Relaxed point defects in NbPO5 (P4/n)

Each is one defect in a periodic cell, named by the atoms that it adds and removes. Nearby atoms may have rearranged, and its site needn't be the most stable one. Unless it was free, the lattice is the bulk crystal's, which may come from another functional.

O in place of one Nb atom (Nb11O61P12, charge +1, atomic moments summing to 1.7 μB), loosely relaxed in r2SCAN+rVV10:
84
Lattice="-6.3691 6.3691 4.0615 -6.3691 -6.3691 4.0615 6.3691 0 8.1231" pbc="T T T"
P -1.597 1.594 2.052
O -4.496 -0.352 2.914
O -2.844 1.902 2.873
Nb -4.781 -4.765 3.203
O -1.62 -1.585 3.152
O -0.612 1.132 3.193
Nb -4.796 1.599 3.234
O -4.754 -4.757 4.948
Nb -1.589 -1.589 4.937
O -4.747 1.593 5.018
O -1.329 -3.556 5.194
O -3.584 -1.889 5.176
O 0.371 -1.321 5.187
O -5.985 -1.244 5.202
O -7.664 2.828 5.217
O -1.355 2.796 5.227
O -3.571 4.486 5.191
O -7.531 -3.556 5.332
O -1.952 0.354 5.291
O -5.983 5.18 5.277
P -4.756 -1.51 6.048
P 1.599 -1.586 6.061
P -7.962 1.601 6.089
P -1.626 1.588 6.123
P -4.77 4.778 6.081
O 1.868 -0.317 6.878
O -0.356 1.311 6.934
O -5.078 3.561 6.945
O -2.786 -4.576 7.01
O -10.867 -0.376 6.953
O -4.45 -0.335 6.956
O -6.738 1.315 6.966
O -9.172 1.878 6.957
O -2.805 1.895 7.038
O -5.009 -2.654 7.077
O -4.369 5.912 7.07
O -7.968 -1.585 7.221
O -1.587 -1.605 7.207
O -1.569 4.777 7.203
Nb -4.79 1.624 7.265
Nb 1.578 1.596 7.327
O -5.312 -4.945 7.402
O -5.073 -4.815 8.569
Nb -7.965 -1.612 9.004
Nb -1.581 -1.596 8.997
Nb -1.572 4.776 9
O -4.795 1.603 9.052
O 1.578 1.599 9.086
O -1.348 -3.574 9.227
O -5.988 -1.326 9.229
O -1.858 -6.012 9.285
O -3.547 -1.837 9.286
O 2.81 -1.817 9.259
O 0.379 -1.294 9.272
O -8.26 0.384 9.258
O -1.846 0.373 9.287
O 4.515 0.412 9.252
O -1.297 2.806 9.286
O -3.553 4.491 9.251
P -1.603 -4.775 10.14
P -4.782 -1.586 10.137
P -7.933 1.584 10.121
P 1.592 -1.573 10.159
P -1.578 1.591 10.162
O -2.871 -4.487 10.962
O -5.073 -2.852 10.954
O 1.328 -2.784 11.027
O -4.554 -0.388 11.047
O -6.735 1.34 11.013
O -2.796 1.863 11.04
O -5.033 3.596 11.037
O -0.413 -5.004 11.051
O -0.373 1.316 11.062
O 1.314 3.561 11.062
O -1.586 -1.644 11.295
Nb -4.752 1.612 11.303
O -1.574 4.781 11.288
Nb -1.588 -1.586 13.081
O -4.789 1.612 13.073
Nb -1.603 4.787 13.072
O -5.977 -1.357 13.325
O -1.859 0.376 13.329
O -3.544 -1.915 13.351
P -4.766 -1.602 14.227

O in place of one Nb atom (Nb11O61P12, charge -1), loosely relaxed in r2SCAN+rVV10:
84
Lattice="-6.3691 6.3691 4.0615 -6.3691 -6.3691 4.0615 6.3691 0 8.1231" pbc="T T T"
P -1.542 1.571 2.08
O -4.485 -0.363 2.907
O -2.833 1.881 2.877
O -0.457 1.187 3.043
Nb -4.774 -4.778 3.176
O -1.661 -1.618 3.154
Nb -4.758 1.594 3.223
O -4.769 -4.78 4.901
Nb -1.636 -1.63 4.943
O -4.747 1.595 5.003
O -1.324 -3.577 5.192
O -5.976 -1.3 5.205
O 0.353 -1.343 5.191
O -1.924 0.357 5.22
O -7.664 2.824 5.213
O -1.354 2.821 5.189
O -3.587 4.497 5.199
O -7.629 -3.563 5.275
O -3.579 -1.935 5.278
O -5.989 5.115 5.287
P 1.577 -1.603 6.056
P -7.949 1.594 6.076
P -1.612 1.593 6.051
P -4.804 -1.642 6.154
P -4.754 4.831 6.155
O -10.877 -0.394 6.945
O 1.86 -0.325 6.866
O -0.332 1.316 6.861
O -9.163 1.86 6.946
O -4.49 -0.361 6.958
O -6.734 1.308 6.96
O -2.777 1.867 6.995
O -5.047 3.543 6.957
O -2.74 -4.374 7.11
O -5.187 -2.732 7.114
O -4.378 5.922 7.115
O -1.559 -1.564 7.221
O -7.999 -1.533 7.217
Nb -4.768 1.592 7.233
O -1.576 4.738 7.22
Nb 1.582 1.594 7.305
O -4.783 -4.771 7.369
O -4.783 -4.772 8.551
Nb -8.012 -1.559 9.006
Nb -1.583 -1.591 9.005
O -4.751 1.593 9.028
Nb -1.586 4.767 9.005
O 1.568 1.59 9.062
O 2.818 -1.83 9.244
O -1.852 -6.003 9.263
O -1.286 -3.551 9.277
O -3.56 -1.839 9.256
O -6.024 -1.268 9.286
O 0.388 -1.283 9.269
O -8.32 0.386 9.334
O -1.844 0.377 9.285
O 4.479 0.401 9.255
O -1.291 2.799 9.286
O -3.551 4.463 9.287
P -1.585 -4.778 10.133
P -4.79 -1.575 10.119
P 1.609 -1.579 10.142
P -8.028 1.617 10.199
P -1.579 1.591 10.172
O -2.867 -4.492 10.936
O -5.061 -2.854 10.93
O 1.331 -2.792 11.006
O -4.501 -0.4 11.044
O -6.733 1.313 10.984
O -2.802 1.867 11.034
O 1.309 3.546 11.03
O -5.055 3.586 11.044
O -0.414 -5.046 11.052
O -0.363 1.312 11.052
O -1.583 -1.618 11.283
Nb -4.79 1.592 11.265
O -1.555 4.791 11.282
O -4.798 1.586 13.047
Nb -1.552 -1.608 13.081
Nb -1.56 4.813 13.079
O -3.544 -1.91 13.334
O -5.978 -1.361 13.307
O -1.846 0.375 13.314
P -4.763 -1.612 14.204

O in place of one Nb atom (Nb11O61P12, charge -3, atomic moments summing to 1.7 μB), loosely relaxed in r2SCAN+rVV10:
84
Lattice="-6.3691 6.3691 4.0615 -6.3691 -6.3691 4.0615 6.3691 0 8.1231" pbc="T T T"
P -1.572 1.538 2.056
O -2.885 1.915 2.825
O -4.48 -0.357 2.864
O -0.507 1.092 2.933
O -1.647 -1.626 3.136
Nb -4.753 -4.778 3.198
Nb -4.766 1.606 3.189
O -4.743 -4.788 4.915
Nb -1.648 -1.633 4.928
O 1.934 1.219 4.999
O -4.753 1.629 4.969
O -5.988 -1.169 5.097
O -7.682 -3.562 5.246
O -1.289 -3.563 5.185
O -3.583 -1.848 5.206
O 0.35 -1.301 5.236
O -1.916 0.37 5.227
O -7.677 2.813 5.194
O -1.339 2.835 5.168
O -3.595 4.466 5.168
O -5.999 5.075 5.248
P -1.607 1.616 6.035
P -4.839 -1.576 6.089
P 1.554 -1.6 6.104
P -7.957 1.587 6.056
P -4.746 4.855 6.162
O -4.456 -0.285 6.866
O -6.738 1.285 6.928
O -0.338 1.338 6.87
O -5.082 3.531 6.917
O -5.284 -2.652 6.95
O 1.837 -0.397 7.022
O -9.152 1.871 6.954
O -2.771 1.917 6.976
O -4.376 5.945 7.042
O -2.745 -4.349 7.074
O -1.561 -1.571 7.218
O -8.016 -1.512 7.192
Nb -4.77 1.618 7.213
O -1.595 4.745 7.223
Nb 1.59 1.567 7.291
O -5.108 -4.475 8.291
Nb -1.601 -1.605 9
Nb -8.043 -1.531 8.986
O -4.736 1.59 9.018
Nb -1.608 4.779 9.008
O 1.516 1.612 9.056
O -3.578 -1.844 9.206
O 4.371 0.394 9.196
O -1.832 -5.998 9.297
O -1.299 -3.555 9.32
O 2.811 -1.891 9.254
O -6.035 -1.276 9.29
O 0.372 -1.313 9.277
O -8.279 0.396 9.315
O -1.853 0.374 9.261
O -1.309 2.802 9.275
O -3.566 4.502 9.327
P -4.795 -1.594 10.095
P 1.608 -1.596 10.137
P -1.578 -4.781 10.181
P -8.049 1.644 10.224
P -1.593 1.586 10.155
O -5.034 -2.871 10.915
O -2.822 -4.514 11.038
O 1.313 -2.789 11.028
O -4.474 -0.429 11.025
O -6.711 1.283 10.957
O -0.383 1.298 11.033
O -2.813 1.861 11.014
O -5.081 3.549 11.035
O 1.254 3.559 11.009
O -0.39 -5.055 11.073
O -1.63 -1.611 11.268
Nb -4.811 1.558 11.254
O -1.563 4.776 11.272
O -4.798 1.568 13.04
Nb -1.54 -1.621 13.071
Nb -1.549 4.83 13.077
O -3.562 -1.912 13.329
O -5.992 -1.344 13.287
O -1.902 0.374 13.306
P -4.779 -1.607 14.187
O -4.516 -0.396 15.059

O in place of one Nb atom (Nb11O61P12, charge -5), loosely relaxed in r2SCAN+rVV10:
84
Lattice="-6.3691 6.3691 4.0615 -6.3691 -6.3691 4.0615 6.3691 0 8.1231" pbc="T T T"
P -1.553 1.54 2.091
O -4.463 -0.414 2.896
O -0.479 1.081 2.939
O -2.83 1.938 2.88
O -1.628 -1.607 3.135
Nb -4.75 -4.781 3.169
O -4.731 -4.779 4.897
Nb -1.617 -1.623 4.929
O -4.798 1.593 4.88
O -5.982 -1.204 5.097
O -3.562 4.398 5.115
O -3.56 -1.888 5.198
O 0.37 -1.259 5.231
O -7.669 2.818 5.18
O -1.255 2.813 5.22
O -5.977 5.095 5.205
O -7.649 -3.572 5.256
O -1.894 0.364 5.266
O 1.598 1.589 5.341
P -7.971 1.582 6.019
P -4.82 -1.609 6.085
P 1.566 -1.581 6.115
P -1.59 1.607 6.098
P -4.722 4.807 6.1
O -4.426 -0.315 6.848
O -10.824 -0.381 6.933
O -6.767 1.239 6.887
O -9.155 1.898 6.921
O -2.833 1.971 6.911
O -5.144 3.515 6.851
O -2.638 -4.292 6.983
O -5.272 -2.668 6.956
O -4.275 5.86 6.982
O 1.868 -0.466 7.09
O -0.47 1.317 7.079
Nb -4.793 1.599 7.099
O -1.567 -1.59 7.227
O -7.971 -1.541 7.193
Nb 1.572 1.582 7.154
O -1.589 4.766 7.227
O -4.736 -4.729 8.126
O -4.755 1.593 8.921
Nb -8 -1.578 8.988
Nb -1.616 -1.617 9.014
Nb -1.614 4.799 9.014
O 4.39 0.386 9.224
O 1.529 1.588 9.16
O -7.567 2.802 9.162
O -1.899 -5.979 9.307
O -1.277 -3.563 9.327
O -3.579 -1.917 9.264
O 2.815 -1.921 9.262
O -6.009 -1.281 9.328
O 0.363 -1.316 9.279
O -8.255 0.381 9.251
O -1.907 0.368 9.28
O -1.305 2.82 9.266
O -3.566 4.485 9.321
P 1.604 -1.607 10.132
P -7.976 1.637 10.134
P -1.6 1.599 10.14
P -1.59 -4.777 10.208
P -4.782 -1.602 10.167
O -6.67 1.223 10.89
O -0.353 -5.116 11.025
O 1.283 -2.814 11.002
O -4.391 -0.363 10.976
O -2.826 1.936 10.977
O -5.131 3.53 10.978
O 1.238 3.607 11.026
O -2.734 -4.475 11.142
O -5.058 -2.728 11.135
O -0.436 1.292 11.053
Nb 1.603 1.602 11.126
Nb -4.791 1.577 11.214
O -1.612 -1.627 11.276
O -1.572 4.79 11.275
O -4.791 1.582 12.998
Nb -1.531 -1.638 13.076
Nb -1.549 4.845 13.077
O -3.554 -1.904 13.342
O -5.998 -1.269 13.319
O -1.933 0.368 13.279
P -4.776 -1.59 14.193

O in place of one Nb atom (Nb11O61P12, charge -2, atomic moments summing to 0.9 μB), loosely relaxed in r2SCAN+rVV10:
84
Lattice="-6.3691 6.3691 4.0615 -6.3691 -6.3691 4.0615 6.3691 0 8.1231" pbc="T T T"
P -1.595 1.537 2.073
O -2.909 1.916 2.827
O -4.483 -0.367 2.898
O -0.559 1.107 3
O -1.682 -1.628 3.147
Nb -4.77 -4.781 3.193
Nb -4.778 1.597 3.206
O -4.761 -4.78 4.916
Nb -1.632 -1.642 4.936
O -4.762 1.6 4.992
O -5.969 -1.315 5.205
O 0.361 -1.319 5.186
O -1.935 0.352 5.23
O -7.671 2.821 5.213
O -1.357 2.83 5.172
O -3.595 4.514 5.196
O -7.682 -3.58 5.26
O -3.568 -1.95 5.292
O -6.002 5.127 5.3
P -1.615 1.602 6.031
P 1.573 -1.602 6.056
P -7.95 1.586 6.07
P -4.801 -1.656 6.168
P -4.757 4.85 6.169
O -4.478 -0.352 6.937
O 1.863 -0.336 6.881
O -6.732 1.298 6.95
O -0.342 1.329 6.858
O -5.058 3.541 6.94
O -10.887 -0.399 6.956
O -9.16 1.851 6.952
O -2.779 1.89 6.977
O -2.63 -4.292 7.086
O -5.207 -2.724 7.127
O -4.358 5.923 7.122
O -1.538 -1.56 7.219
O -7.999 -1.521 7.219
Nb -4.766 1.595 7.223
O -1.579 4.739 7.22
Nb 1.577 1.594 7.279
O -4.783 -4.764 7.536
O -4.777 -4.767 8.729
Nb -1.583 -1.603 8.999
Nb -8.017 -1.53 9.009
O -4.716 1.596 9.017
O 1.528 1.589 9.034
Nb -1.589 4.774 9.004
O -3.557 -1.855 9.243
O 2.808 -1.864 9.245
O 4.381 0.392 9.21
O -7.599 2.8 9.217
O -1.849 -5.997 9.263
O -1.258 -3.549 9.304
O -6.017 -1.257 9.306
O 0.385 -1.286 9.273
O -8.269 0.402 9.33
O -1.859 0.375 9.268
O -1.28 2.799 9.268
O -3.548 4.462 9.294
P -1.579 -4.78 10.144
P -4.776 -1.572 10.12
P 1.607 -1.587 10.143
P -1.58 1.589 10.148
P -7.974 1.651 10.205
O -2.857 -4.492 10.947
O -5.048 -2.842 10.944
O -6.654 1.274 10.942
O 1.321 -2.795 11.015
O -4.442 -0.405 11.038
O -0.375 1.289 11.032
O -2.787 1.889 11.02
O -5.063 3.582 11.035
O 1.252 3.554 11.023
O -0.409 -5.065 11.061
O -1.587 -1.616 11.288
Nb -4.769 1.585 11.269
O -1.556 4.78 11.279
Nb -1.547 -1.636 13.089
O -4.778 1.583 13.054
Nb -1.567 4.826 13.081
O -5.981 -1.338 13.297
O -1.85 0.366 13.312
O -3.554 -1.912 13.35
P -4.777 -1.61 14.206

O in place of one Nb atom (Nb11O61P12, charge -4, atomic moments summing to 0.8 μB), loosely relaxed in r2SCAN+rVV10:
84
Lattice="-6.3691 6.3691 4.0615 -6.3691 -6.3691 4.0615 6.3691 0 8.1231" pbc="T T T"
P -1.522 1.557 2.083
O -2.858 1.914 2.817
O -0.446 1.189 2.978
O -1.632 -1.633 3.126
Nb -4.763 1.604 3.061
Nb -4.757 -4.772 3.177
O -4.732 -4.767 4.902
Nb -1.644 -1.638 4.922
O -4.789 1.6 4.862
O 1.964 1.046 5.045
O -5.987 -1.236 5.135
O -3.58 4.439 5.13
O -7.665 -3.561 5.235
O -1.291 -3.571 5.184
O -3.579 -1.865 5.194
O 0.338 -1.292 5.241
O -1.942 0.363 5.204
O -7.671 2.812 5.17
O -1.357 2.824 5.19
O -5.992 5.054 5.201
P -7.966 1.588 6.026
P -1.629 1.593 6.04
P -4.821 -1.63 6.114
P 1.543 -1.583 6.123
P -4.741 4.824 6.114
O -10.875 -0.389 6.945
O -4.467 -0.315 6.871
O -6.758 1.272 6.904
O -0.425 1.293 6.933
O -9.157 1.881 6.924
O -2.825 1.906 6.938
O -5.098 3.508 6.871
O -5.194 -2.719 6.988
O -4.373 5.915 6.988
O -2.735 -4.383 7.07
O 1.802 -0.453 7.104
Nb 1.567 1.595 7.098
O -1.604 -1.574 7.213
O -7.979 -1.524 7.193
Nb -4.793 1.595 7.175
O -1.617 4.76 7.22
O 1.549 1.594 8.943
Nb -8.019 -1.555 8.99
Nb -1.623 -1.605 9
O -4.764 1.599 8.974
Nb -1.622 4.796 9.005
O -5.154 -4.243 9.088
O 2.81 -1.903 9.239
O -1.912 0.376 9.25
O 4.456 0.389 9.232
O -1.333 2.816 9.237
O -1.827 -5.984 9.29
O -1.252 -3.549 9.289
O -3.577 -1.9 9.283
O -6.019 -1.306 9.344
O 0.354 -1.317 9.258
O -8.269 0.383 9.296
O -3.58 4.528 9.331
P 1.596 -1.603 10.106
P -1.612 1.599 10.119
P -1.568 -4.759 10.164
P -4.784 -1.593 10.181
P -8.041 1.624 10.216
O -6.703 1.256 10.948
O -2.794 -4.454 11.012
O 1.301 -2.794 11
O -4.414 -0.354 10.991
O 1.886 -0.376 10.963
O -0.396 1.298 10.975
O -2.816 1.909 10.992
O -5.118 3.529 10.997
O 1.25 3.571 10.967
O -0.381 -5.056 11.058
O -5.03 -2.727 11.158
Nb -4.808 1.579 11.248
O -1.599 -1.61 11.263
O -1.573 4.788 11.261
O -4.792 1.579 13.028
Nb -1.536 -1.627 13.063
Nb -1.553 4.832 13.064
O -3.552 -1.867 13.332
O -6.004 -1.285 13.294
O -1.897 0.376 13.276
P -4.785 -1.582 14.173

O in place of one P atom (Nb12O61P11, charge +1), loosely relaxed in r2SCAN+rVV10:
84
Lattice="-6.3691 6.3691 4.0615 -6.3691 -6.3691 4.0615 6.3691 0 8.1231" pbc="T T T"
O -1.826 0.339 1.197
P -1.637 1.583 2.046
O -0.352 1.482 2.869
O -2.809 1.771 2.996
Nb -4.767 -4.804 3.199
O -1.773 -1.569 3.23
Nb -4.796 1.575 3.182
O -4.729 -4.881 4.981
Nb -1.628 -1.51 5.01
O -4.87 1.602 4.98
O 1.519 1.581 4.988
O -7.873 -3.582 5.19
O -1.699 -3.492 5.237
O 0.334 -1.456 5.184
O -8.047 0.348 5.171
O -1.578 0.476 5.17
O -1.232 2.902 5.234
O -3.564 4.49 5.238
O -6.013 4.989 5.239
O -5.888 -1.734 5.336
O -7.651 2.8 5.297
O -3.683 -0.758 5.465
P 1.571 -1.594 6.079
P -7.904 1.542 6.112
P -1.491 1.679 6.094
P -4.792 4.733 6.1
O -4.585 -2.857 6.725
O -5.575 -1.927 6.664
O -4.032 -0.413 6.693
O -9.163 1.724 6.937
O -2.796 1.862 6.86
O 1.747 -0.362 6.953
O -6.707 1.251 7.033
O -5.043 3.523 7.003
O -4.565 5.93 7.018
O -2.817 -4.65 7.109
O -0.372 1.439 7.09
O -8.048 -1.564 7.197
O -1.598 -1.577 7.205
Nb -4.749 1.602 7.184
O -1.597 4.823 7.195
Nb -4.78 -4.874 7.268
Nb 1.608 1.613 7.262
Nb -1.598 -1.598 9.006
Nb -7.979 -1.538 8.994
O -4.68 1.465 8.965
Nb -1.616 4.781 8.988
O 1.656 1.599 9.053
O -5.989 -1.292 9.21
O -3.585 4.597 9.241
O -1.784 -5.998 9.294
O -1.338 -3.558 9.27
O 2.795 -1.85 9.257
O -3.562 -1.823 9.286
O 0.366 -1.395 9.274
O -8.272 0.403 9.264
O -1.857 0.36 9.278
O -1.457 2.811 9.253
P -4.804 -1.579 10.138
P -1.627 1.592 10.147
P -1.571 -4.769 10.164
P 1.585 -1.618 10.159
P -8.05 1.616 10.161
O -6.741 1.458 10.905
O -2.814 -4.531 11.015
O -5.07 -2.804 10.999
O -4.584 -0.378 11.049
O 1.794 -0.39 11.036
O -0.375 1.387 10.988
O -4.973 3.549 11.019
O 1.402 3.539 11.017
O -0.374 -4.988 11.079
O 1.404 -2.826 11.071
O -2.813 1.798 11.083
O -1.512 -1.6 11.288
Nb -4.783 1.586 11.304
O -1.613 4.745 11.293
Nb -1.648 -1.623 13.069
O -4.828 1.578 13.088
Nb -1.615 4.745 13.075
O -3.594 -1.781 13.269
O -6.026 -1.405 13.328
P -4.799 -1.604 14.199
O -4.574 -0.396 15.089

O in place of one P atom (Nb12O61P11, charge +3), loosely relaxed in r2SCAN+rVV10:
84
Lattice="-6.3691 6.3691 4.0615 -6.3691 -6.3691 4.0615 6.3691 0 8.1231" pbc="T T T"
O -1.862 0.333 1.204
P -1.646 1.579 2.042
O -0.356 1.49 2.861
O -4.542 -0.422 2.953
O -2.836 1.783 2.982
Nb -4.807 1.55 3.148
Nb -4.762 -4.808 3.206
O -1.596 -1.58 3.197
O -4.728 -4.752 4.999
Nb -1.397 -1.531 4.971
O -3.815 -1.253 5.045
O -4.779 1.37 5.035
O -7.916 -3.588 5.171
O -1.488 -3.5 5.211
O 0.479 -1.299 5.196
O -8.013 0.316 5.216
O -1.726 0.417 5.172
O -5.999 5.1 5.226
O -5.962 -2.12 5.323
O -7.606 2.789 5.286
O -1.301 2.858 5.254
O -3.575 4.456 5.256
O -4.085 -0.387 5.873
P 1.667 -1.588 6.15
P -7.881 1.547 6.127
P -1.533 1.617 6.096
P -4.784 4.839 6.076
O -5.687 -1.792 6.566
O -9.143 1.743 6.946
O -2.818 1.798 6.934
O -2.823 -4.476 7.042
O -10.886 -0.418 7.05
O 1.896 -0.355 6.999
O -6.667 1.27 7.04
O -0.355 1.343 7.017
O -5.121 3.658 7.037
O -4.477 6.011 7
O -4.816 -2.612 7.116
Nb -4.765 -4.813 7.246
O -8.037 -1.595 7.221
O -1.691 -1.566 7.158
O -1.589 4.799 7.207
Nb 1.614 1.619 7.276
Nb -4.765 1.807 7.254
O -4.802 -4.76 9.03
Nb -7.971 -1.553 9.028
Nb -1.618 -1.589 8.972
O -4.72 1.56 9.003
Nb -1.589 4.787 8.993
O 1.622 1.589 9.088
O -5.999 -1.286 9.245
O -1.849 -5.986 9.286
O -1.332 -3.538 9.28
O 2.799 -1.871 9.274
O -3.564 -1.793 9.293
O 0.36 -1.331 9.283
O -8.29 0.402 9.31
O -1.849 0.369 9.272
O -1.34 2.809 9.273
O -3.53 4.482 9.298
P 1.573 -1.643 10.143
P -1.61 1.595 10.146
P -1.58 -4.766 10.162
P -4.802 -1.569 10.162
P -8.007 1.63 10.172
O -2.809 -4.5 11.033
O -5.06 -2.807 11.014
O 1.349 -2.839 11.049
O -0.376 1.325 11.027
O -6.745 1.409 10.984
O -0.363 -5.023 11.052
O -4.564 -0.371 11.072
O -2.811 1.838 11.054
O 1.329 3.514 11.083
O -5.044 3.571 11.055
O -1.605 -1.597 11.28
Nb -4.778 1.588 11.341
O -1.602 4.747 11.298
Nb -1.777 -1.629 13.051
O -4.777 1.568 13.121
Nb -1.607 4.745 13.073
O -3.669 -1.847 13.316
O -6.033 -1.321 13.407
P -4.835 -1.603 14.285

O in place of one P atom (Nb12O61P11, charge -1, atomic moments summing to 1.7 μB), loosely relaxed in r2SCAN+rVV10:
84
Lattice="-6.3691 6.3691 4.0615 -6.3691 -6.3691 4.0615 6.3691 0 8.1231" pbc="T T T"
P -1.603 1.53 2.031
O -4.552 -0.388 2.903
O -0.384 1.18 2.877
O -2.804 1.809 2.932
Nb -4.765 -4.767 3.131
O -1.53 -1.532 3.121
Nb -4.776 1.573 3.222
O -3.354 -2.071 4.717
O -4.803 -4.753 4.936
Nb -1.57 -1.526 4.95
O -4.773 1.583 4.997
O -7.718 -3.59 5.244
O 0.44 -1.25 5.248
O -1.255 2.853 5.173
O -3.555 4.513 5.207
O -5.984 5.087 5.201
O -5.995 -1.416 5.295
O -1.885 0.435 5.258
O -7.659 2.793 5.254
O -5.128 -2.054 6.099
P 1.626 -1.57 6.126
P -7.906 1.556 6.125
P -1.586 1.674 6.1
P -4.783 4.737 6.098
O -2.846 -4.365 6.884
O -4.454 5.991 6.95
O -5.685 -2.918 6.96
O 1.352 -2.754 7.043
O -10.87 -0.383 6.971
O 1.951 -0.34 6.98
O -6.715 1.248 6.994
O -0.351 1.359 6.959
O -9.158 1.823 6.97
O -2.752 2.081 6.97
O -5.086 3.576 6.971
Nb -4.765 -4.845 7.184
O -1.624 -1.597 7.193
O -8.049 -1.538 7.213
O -4.168 -0.207 7.157
Nb 1.6 1.612 7.249
O -1.579 4.796 7.208
Nb -4.689 1.457 7.321
O -4.759 -4.745 8.973
Nb -7.97 -1.55 9.006
Nb -1.617 -1.577 8.98
O 1.608 1.623 9.036
Nb -1.602 4.775 8.996
O 0.362 -1.295 9.234
O 4.458 0.355 9.233
O -4.771 1.638 9.177
O -1.895 -5.984 9.273
O -1.314 -3.543 9.263
O -3.564 -1.887 9.284
O 2.815 -1.869 9.297
O -5.989 -1.277 9.253
O -8.229 0.421 9.311
O -1.867 0.383 9.287
O -7.511 2.845 9.302
O -1.302 2.812 9.293
O -3.533 4.485 9.304
P -1.593 -4.763 10.14
P -4.788 -1.572 10.147
P 1.566 -1.592 10.127
P -7.928 1.667 10.15
P -1.591 1.599 10.175
O -0.377 -5.06 11.01
O -2.802 -4.454 11.019
O -5.08 -2.797 11.011
O 1.251 -2.822 10.971
O -0.367 1.316 11.041
O -4.503 -0.383 11.051
O -6.788 1.336 11.117
O -2.787 1.87 11.071
O 1.311 3.554 11.058
O -1.571 -1.597 11.306
Nb -4.791 1.614 11.257
O -1.581 4.755 11.275
Nb -1.675 -1.629 13.097
O -4.757 1.581 13.087
Nb -1.572 4.75 13.065
O -3.613 -1.897 13.324
O -1.81 0.348 13.333
O -6.012 -1.316 13.358
P -4.807 -1.602 14.242

O in place of one P atom (Nb12O61P11, charge -3), loosely relaxed in r2SCAN+rVV10:
84
Lattice="-6.3691 6.3691 4.0615 -6.3691 -6.3691 4.0615 6.3691 0 8.1231" pbc="T T T"
P -1.631 1.513 2.018
O -0.404 1.167 2.839
O -4.523 -0.402 2.9
O -2.818 1.787 2.949
O -1.595 -1.545 3.045
Nb -4.745 -4.777 3.133
Nb -4.776 1.559 3.211
O -4.783 -4.799 4.921
Nb -1.778 -1.594 4.913
O -4.786 1.565 4.986
O -3.438 -2.088 5.072
O -1.207 2.84 5.139
O -7.779 -3.613 5.239
O -6.052 -1.585 5.204
O 0.381 -1.251 5.242
O -3.551 4.515 5.229
O -5.963 5.117 5.175
O -1.941 0.444 5.264
O -7.621 2.762 5.258
P 1.554 -1.561 6.097
P -7.887 1.531 6.125
P -1.597 1.673 6.071
P -4.785 4.803 6.119
O -5.566 -1.62 6.547
O -2.811 -4.429 6.926
O -2.743 2.196 6.921
O -4.452 6.048 6.942
O -5.295 -2.903 6.959
O 1.323 -2.759 7.032
O -10.87 -0.394 6.962
O 1.907 -0.347 6.985
O -6.69 1.186 6.98
O -0.376 1.355 6.959
O -9.134 1.815 6.977
O -5.104 3.616 6.963
Nb -4.813 -4.72 7.198
O -8.077 -1.582 7.215
O -1.553 -1.614 7.207
O -3.963 -0.081 7.237
Nb 1.58 1.597 7.215
Nb -4.658 1.515 7.322
O -1.575 4.796 7.253
O -4.75 -4.758 9.006
Nb -7.986 -1.574 9.004
Nb -1.618 -1.584 8.976
O 1.59 1.613 9.012
Nb -1.63 4.774 9.047
O 4.405 0.352 9.212
O -4.75 1.701 9.179
O -1.889 -5.986 9.302
O -1.302 -3.555 9.262
O -3.571 -1.899 9.283
O 2.792 -1.897 9.254
O -5.995 -1.262 9.26
O 0.359 -1.298 9.264
O -8.24 0.387 9.296
O -1.881 0.384 9.287
O -7.544 2.801 9.273
O -1.311 2.804 9.307
O -3.562 4.502 9.313
P -4.792 -1.573 10.144
P 1.583 -1.608 10.124
P -7.949 1.635 10.143
P -1.591 -4.757 10.156
P -1.599 1.589 10.181
O -0.375 -5.047 11.027
O -2.808 -4.444 11.02
O -5.094 -2.795 11.008
O 1.283 -2.832 10.983
O -4.489 -0.379 11.038
O -0.37 1.287 11.035
O -6.77 1.298 11.077
O -2.786 1.863 11.087
O 1.313 3.537 11.057
Nb -4.805 1.63 11.249
O -1.571 -1.606 11.264
O -1.584 4.738 11.319
Nb -1.63 -1.631 13.059
O -4.768 1.578 13.078
Nb -1.556 4.742 13.148
O -3.616 -1.909 13.323
O -1.846 0.343 13.333
O -6.025 -1.331 13.372
P -4.8 -1.618 14.23
